Relaxed point defects in Hf3N4 (I-43d)

Each is one defect in a periodic cell, named by the atoms that it adds and removes. Nearby atoms may have rearranged, and its site needn't be the most stable one. Unless it was free, the lattice is the bulk crystal's, which may come from another functional.

One N vacancy (Hf48N63), relaxed in r2SCAN:
111
Lattice="6.7077 6.7077 -6.7077 6.7077 6.7077 6.7077 6.7077 -6.7077 6.7077" pbc="T T T"
N 7.157 6.311 -3.894
Hf 8.387 4.185 -3.364
N 9.634 6.263 -2.89
Hf 10.069 8.388 -2.49
Hf 5.87 3.359 -1.686
Hf 7.55 6.702 -1.685
N 5.482 5.483 -1.268
N 7.954 4.597 -1.249
Hf 10.067 5.021 -0.837
N 2.814 0.45 -0.396
N 9.626 0.434 -0.433
N 3.818 2.927 -0.445
N 10.503 2.91 -0.429
N 9.636 7.14 -0.431
N 10.495 9.626 -0.439
Hf 5.022 0.842 -0.006
Hf 11.691 0.812 -0.009
Hf 8.38 2.517 0.002
Hf 11.743 7.538 0.009
N 7.128 0.445 0.438
N 13.019 2.814 0.45
N 6.277 2.928 0.433
N 7.152 7.146 0.421
N 13.854 7.128 0.445
N 12.982 9.626 0.434
Hf 6.716 5.035 0.83
Hf 13.41 5.022 0.842
Hf 13.406 11.691 0.812
N 8.819 4.593 1.244
N 11.305 5.459 1.246
N 4.597 -1.234 1.257
Hf 2.571 0 1.73
Hf 9.219 -0.002 1.687
Hf 10.893 3.344 1.679
Hf 4.217 3.361 1.68
Hf 9.225 6.709 1.672
Hf 10.895 10.061 1.681
N 4.594 1.246 2.115
N 11.321 1.234 2.112
N 2.078 2.078 2.078
N 8.823 2.109 2.112
N 11.301 7.952 2.111
Hf 6.708 1.669 2.517
Hf 13.417 8.38 2.517
Hf 13.415 1.73 2.571
N 6.272 -2.923 2.931
N 7.149 -0.44 2.924
N 6.269 3.787 2.919
N 12.97 3.818 2.927
N 7.142 6.274 2.918
N 13.848 6.277 2.928
N 12.986 10.503 2.91
Hf 11.756 -0.814 3.324
Hf 8.386 -2.51 3.355
Hf 5.045 -0.856 3.378
Hf 8.389 4.187 3.353
Hf 15.096 4.217 3.361
Hf 11.729 5.87 3.359
N 3.791 -2.927 3.789
N 10.496 -2.917 3.781
N 9.639 -0.436 3.785
N 3.775 3.775 3.775
N 10.489 3.789 3.791
N 9.618 6.279 3.795
N 16.334 6.269 3.787
Hf 10.063 1.678 4.198
Hf 10.052 8.387 4.185
Hf 16.768 8.389 4.187
N 7.942 -4.596 4.613
N 5.47 1.229 4.605
N 12.182 1.257 4.597
N 7.95 2.114 4.597
N 14.661 2.115 4.594
N 12.167 7.954 4.597
N 14.66 8.819 4.593
Hf 5.894 -3.383 5.048
Hf 7.553 -0.003 5.038
Hf 5.869 3.35 5.024
Hf 12.559 3.378 5.045
Hf 7.52 6.698 4.983
Hf 14.246 6.716 5.035
N 7.965 -2.111 5.474
N 5.483 -1.268 5.482
N 7.931 4.606 5.476
N 14.645 4.605 5.47
N 5.457 5.457 5.457
N 12.148 5.482 5.483
Hf 10.086 -1.662 5.852
Hf 10.032 5.048 5.894
Hf 16.765 5.024 5.869
N 9.632 0.441 6.267
N 10.493 2.931 6.272
Hf 8.437 -4.137 6.707
Hf 11.746 0.845 6.705
Hf 8.395 2.512 6.705
Hf 15.085 2.517 6.708
N 12.975 2.924 7.149
Hf 13.413 5.038 7.553
N 11.312 -1.238 7.937
N 8.819 4.613 7.942
N 15.529 4.597 7.95
N 18.021 5.476 7.931
N 8.822 -2.113 7.953
Hf 9.225 0.001 8.377
Hf 10.905 3.355 8.386
N 11.305 1.242 8.822
N 8.82 2.115 8.816
N 15.524 2.112 8.823
Hf 13.413 1.687 9.219
Hf 11.732 -0.839 10.057
N 12.184 1.223 11.313
